Relaxed structures: Fd-3m Ge(110) on Fd-3m Mg2GeO4(110)

2 cells of Ge(110) on 1 of Mg2GeO4(110), with [001] along [1-10]; the film is strained by +2.7% and +2.7% in the plane and −1.3% along its normal. The learned potential PET-MAD placed the film on the substrate, for up to three pairs of terminations. DFT then relaxed up to 6 Å on each side of the interface, with the rest of the substrate held and the rest of the film rigid, and the same atoms of each slab alone.

The interface (Ge58H4Mg28O56), relaxed in r2SCAN+rVV10:
146
Lattice="5.813 0 0 0 8.2208 0 0 0 56" pbc="T T F"
O 2.907 1.043 6.702
Mg 2.905 7.395 6.729
O 2.904 5.51 6.79
Ge 2.905 2.056 8.083
Mg 1.589 5.014 8.104
Mg 4.221 5.012 8.103
O 1.411 7.191 8.105
O 4.403 7.188 8.104
O 1.477 3.071 8.187
O 4.332 3.071 8.189
Ge 0 8.011 8.574
Mg 5.812 3.098 9.481
O 5.811 5.191 9.509
O 2.906 0.982 9.616
Mg 2.905 7.173 9.613
O -0.001 1.071 9.692
O 2.906 5.163 9.662
O 1.418 7.195 11.026
O 4.393 7.195 11.026
Mg 1.488 1.073 11.083
Mg 4.324 1.074 11.083
O 1.438 3.105 11.077
O 4.374 3.105 11.076
Ge 2.906 4.101 11.068
Ge 5.811 6.112 11.051
O 0 1.03 12.519
O 2.907 1.026 12.519
Mg 0 3.083 12.522
O 0 5.136 12.524
O 2.907 5.14 12.524
Mg 2.907 7.193 12.522
Ge 0 0 13.975
Ge 2.907 2.055 13.975
O 1.45 3.085 13.975
O 4.362 3.085 13.975
Mg 1.453 5.138 13.975
Mg 4.36 5.138 13.975
O 1.456 7.191 13.975
O 4.357 7.191 13.975
O 0 1.03 15.431
O 2.907 1.026 15.431
Mg 0 3.083 15.428
O 0 5.136 15.425
O 2.907 5.14 15.425
Mg 2.907 7.193 15.428
Mg 1.453 1.028 16.881
Mg 4.36 1.028 16.881
O 1.45 3.081 16.881
O 4.362 3.081 16.881
Ge 2.907 4.11 16.881
Ge 0 6.166 16.881
O 1.456 7.195 16.881
O 4.357 7.195 16.881
O 0 1.03 18.332
O 2.907 1.026 18.332
Mg 0 3.083 18.335
O 0 5.136 18.337
O 2.907 5.14 18.337
Mg 2.907 7.193 18.335
Ge 0 0 19.788
Ge 2.907 2.055 19.788
O 1.45 3.085 19.788
O 4.362 3.085 19.788
Mg 1.453 5.138 19.788
Mg 4.36 5.138 19.788
O 1.456 7.191 19.788
O 4.357 7.191 19.788
O 0 1.03 21.244
O 2.907 1.026 21.244
Mg 0 3.083 21.241
O 0 5.136 21.238
O 2.907 5.14 21.238
Mg 2.907 7.193 21.241
Mg 1.442 1.022 22.71
Mg 4.369 1.028 22.704
O 1.448 3.08 22.705
O 4.365 3.075 22.697
Ge 2.91 4.093 22.672
Ge 5.81 6.159 22.7
O 1.447 7.187 22.68
O 4.37 7.198 22.677
O 2.909 1.004 24.142
O 2.926 5.142 24.106
Mg 2.927 7.166 24.091
O 5.807 1.017 24.223
Mg 5.792 3.072 24.241
O 5.788 5.159 24.179
Ge 2.886 2.186 25.47
Mg 1.495 5.143 25.498
O 1.471 7.182 25.526
O 4.322 3.127 25.573
O 1.466 3.171 25.556
O 4.364 7.154 25.589
Mg 4.287 5.093 25.652
Ge 0.009 8.202 25.703
Mg 2.932 7.531 26.867
O 2.796 1.272 27.024
O 2.809 5.538 27.062
Ge 0.093 3.911 28.021
Ge 0.4 8.037 28.311
Ge 1.668 1.923 28.433
Ge 1.733 5.648 28.554
Ge 4.759 3.917 30.241
Ge 4.641 8.062 30.243
Ge 3.263 1.93 30.306
Ge 3.322 5.957 30.38
Ge 0.359 8.04 32.23
Ge 1.789 1.871 32.274
Ge 0.358 3.914 32.26
Ge 1.779 5.976 32.288
Ge 3.272 1.868 34.241
Ge 4.697 3.924 34.242
Ge 3.272 5.978 34.241
Ge 4.697 8.034 34.242
Ge 1.79 1.868 36.216
Ge 0.365 3.923 36.215
Ge 1.79 5.979 36.216
Ge 0.365 8.033 36.215
Ge 3.272 1.868 38.19
Ge 4.697 3.924 38.19
Ge 3.272 5.978 38.19
Ge 4.697 8.034 38.19
Ge 1.79 1.868 40.164
Ge 0.365 3.923 40.164
Ge 1.79 5.979 40.164
Ge 0.365 8.033 40.164
Ge 3.272 1.868 42.138
Ge 4.697 3.924 42.138
Ge 3.272 5.978 42.138
Ge 4.697 8.034 42.138
Ge 1.793 1.871 44.114
Ge 0.364 3.927 44.111
Ge 1.793 5.982 44.114
Ge 0.364 8.037 44.111
Ge 3.281 1.874 46.083
Ge 4.696 3.928 46.088
Ge 3.281 5.984 46.083
Ge 4.696 8.039 46.088
Ge 1.763 1.878 48.006
Ge 0.404 3.933 48.007
Ge 1.763 5.988 48.006
Ge 0.404 8.043 48.007
H 2.615 1.876 49.29
H 5.366 3.931 49.292
H 2.615 5.986 49.29
H 5.366 8.041 49.292

The strained slab of Fd-3m Ge(110) alone (Ge44H4), relaxed in r2SCAN+rVV10:
48
Lattice="5.813 0 0 0 8.2208 0 0 0 34.56" pbc="T T F"
Ge 0.2 3.917 6.697
Ge 0.2 8.028 6.697
Ge 1.394 1.863 7.44
Ge 1.395 5.973 7.438
Ge 3.326 1.861 8.886
Ge 4.733 3.916 8.864
Ge 3.326 5.971 8.886
Ge 4.733 8.027 8.864
Ge 1.778 1.861 10.869
Ge 0.349 3.916 10.87
Ge 1.778 5.971 10.869
Ge 0.349 8.026 10.87
Ge 3.268 1.859 12.856
Ge 4.693 3.914 12.856
Ge 3.268 5.969 12.856
Ge 4.693 8.025 12.856
Ge 1.787 1.859 14.831
Ge 0.362 3.914 14.83
Ge 1.787 5.97 14.831
Ge 0.362 8.024 14.83
Ge 3.268 1.859 16.805
Ge 4.693 3.914 16.805
Ge 3.268 5.969 16.805
Ge 4.693 8.025 16.805
Ge 1.787 1.859 18.779
Ge 0.362 3.914 18.779
Ge 1.787 5.97 18.779
Ge 0.362 8.024 18.779
Ge 3.268 1.859 20.753
Ge 4.693 3.914 20.753
Ge 3.268 5.969 20.753
Ge 4.693 8.025 20.753
Ge 1.79 1.862 22.728
Ge 0.361 3.918 22.726
Ge 1.79 5.973 22.728
Ge 0.361 8.028 22.726
Ge 3.278 1.865 24.698
Ge 4.692 3.919 24.703
Ge 3.278 5.975 24.698
Ge 4.692 8.029 24.703
Ge 1.759 1.868 26.621
Ge 0.401 3.923 26.622
Ge 1.759 5.979 26.621
Ge 0.401 8.034 26.622
H 2.612 1.867 27.905
H 5.363 3.922 27.907
H 2.612 5.977 27.905
H 5.363 8.032 27.907

The interface (Ge58H4Mg28O56), relaxed in r2SCAN+rVV10:
146
Lattice="5.813 0 0 0 8.2208 0 0 0 57.6" pbc="T T F"
O 5.524 0.49 7.284
Mg 3.732 8.115 7.357
O 2.497 1.212 7.617
Ge 0.138 8.104 8.819
O 1.515 7.002 8.883
O 4.389 6.987 8.867
Ge 2.799 2.208 8.958
O 4.234 3.234 8.953
O 1.434 3.309 9.009
Mg 4.329 5.1 9.295
Mg 1.44 5.15 9.352
Mg 5.754 2.958 10.241
O 0.042 0.932 10.292
Mg 2.935 7.283 10.331
O 2.915 1.078 10.411
O 5.776 5.124 10.554
O 2.908 5.2 10.584
Mg 1.46 1.031 11.851
Mg 4.362 1.029 11.856
O 1.438 3.066 11.884
O 4.372 3.061 11.877
Ge 2.903 4.057 11.944
Ge 5.807 6.214 11.948
O 1.457 7.21 11.877
O 4.354 7.224 11.88
O 0 1.03 13.342
O 2.907 1.026 13.342
Mg 0 3.083 13.345
O 0 5.136 13.348
O 2.907 5.14 13.348
Mg 2.907 7.193 13.345
Ge 0 0 14.798
Ge 2.907 2.055 14.798
O 1.45 3.085 14.798
O 4.362 3.085 14.798
Mg 1.453 5.138 14.798
Mg 4.36 5.138 14.798
O 1.456 7.191 14.798
O 4.357 7.191 14.798
O 0 5.136 16.249
O 2.907 5.14 16.249
O 0 1.03 16.254
O 2.907 1.026 16.254
Mg 0 3.083 16.251
Mg 2.907 7.193 16.251
Mg 1.453 1.028 17.705
Mg 4.36 1.028 17.705
O 1.45 3.081 17.705
O 4.362 3.081 17.705
Ge 2.907 4.11 17.705
Ge 0 6.166 17.705
O 1.456 7.195 17.705
O 4.357 7.195 17.705
O 0 1.03 19.155
O 2.907 1.026 19.155
Mg 0 3.083 19.158
O 0 5.136 19.161
O 2.907 5.14 19.161
Mg 2.907 7.193 19.158
Ge 0 0 20.611
Ge 2.907 2.055 20.611
O 1.45 3.085 20.611
O 4.362 3.085 20.611
Mg 1.453 5.138 20.611
Mg 4.36 5.138 20.611
O 1.456 7.191 20.611
O 4.357 7.191 20.611
O 0 1.03 22.067
O 2.907 1.026 22.067
Mg 0 3.083 22.064
O 0 5.136 22.062
O 2.907 5.14 22.062
Mg 2.907 7.193 22.064
Mg 1.455 1.034 23.526
Mg 4.357 1.034 23.524
O 1.452 3.081 23.522
O 4.364 3.08 23.517
Ge 2.909 4.101 23.51
Ge 0.005 6.174 23.5
O 1.451 7.205 23.511
O 4.366 7.199 23.513
O 2.902 1.02 24.99
O 5.808 1.015 25.021
O 0.006 5.155 24.958
O 2.897 5.154 24.95
Mg 2.907 7.189 24.983
Mg 0.013 3.064 25.067
Ge 2.936 2.211 26.328
O 4.337 3.219 26.343
Mg 4.367 5.159 26.342
O 1.491 3.154 26.395
Mg 1.44 5.088 26.377
O 1.45 7.082 26.371
O 4.328 7.14 26.408
Ge 5.775 8.092 26.371
O 3.101 1.365 27.88
O 0.335 0.392 28.031
Mg 2.248 7.841 28.043
Ge 5.452 4.291 28.98
Ge 3.683 6.05 29.283
Ge 3.981 2.167 29.423
Ge 5.122 8.194 29.588
Ge 2.289 2.175 31.247
Ge 0.816 4.194 31.212
Ge 2.37 6.145 31.349
Ge 1.003 0.009 31.355
Ge 3.791 2.123 33.24
Ge 5.233 0.062 33.27
Ge 5.245 4.153 33.256
Ge 3.831 6.202 33.304
Ge 0.905 0.053 35.246
Ge 2.33 2.109 35.247
Ge 0.905 4.164 35.246
Ge 2.33 6.22 35.247
Ge 5.237 0.054 37.221
Ge 3.812 2.109 37.221
Ge 5.237 4.164 37.221
Ge 3.812 6.219 37.221
Ge 0.905 0.053 39.195
Ge 2.33 2.109 39.195
Ge 0.905 4.164 39.195
Ge 2.33 6.22 39.195
Ge 5.237 0.054 41.169
Ge 3.812 2.109 41.169
Ge 5.237 4.164 41.169
Ge 3.812 6.219 41.169
Ge 0.905 0.053 43.143
Ge 2.33 2.109 43.143
Ge 0.905 4.164 43.143
Ge 2.33 6.22 43.143
Ge 5.24 0.057 45.119
Ge 3.81 2.112 45.117
Ge 5.24 4.168 45.119
Ge 3.81 6.223 45.117
Ge 0.915 0.059 47.088
Ge 2.329 2.114 47.093
Ge 0.915 4.17 47.088
Ge 2.329 6.224 47.093
Ge 5.209 0.063 49.011
Ge 3.851 2.118 49.012
Ge 5.209 4.174 49.011
Ge 3.851 6.229 49.012
H 0.248 0.061 50.295
H 3 2.116 50.297
H 0.248 4.172 50.295
H 3 6.227 50.297
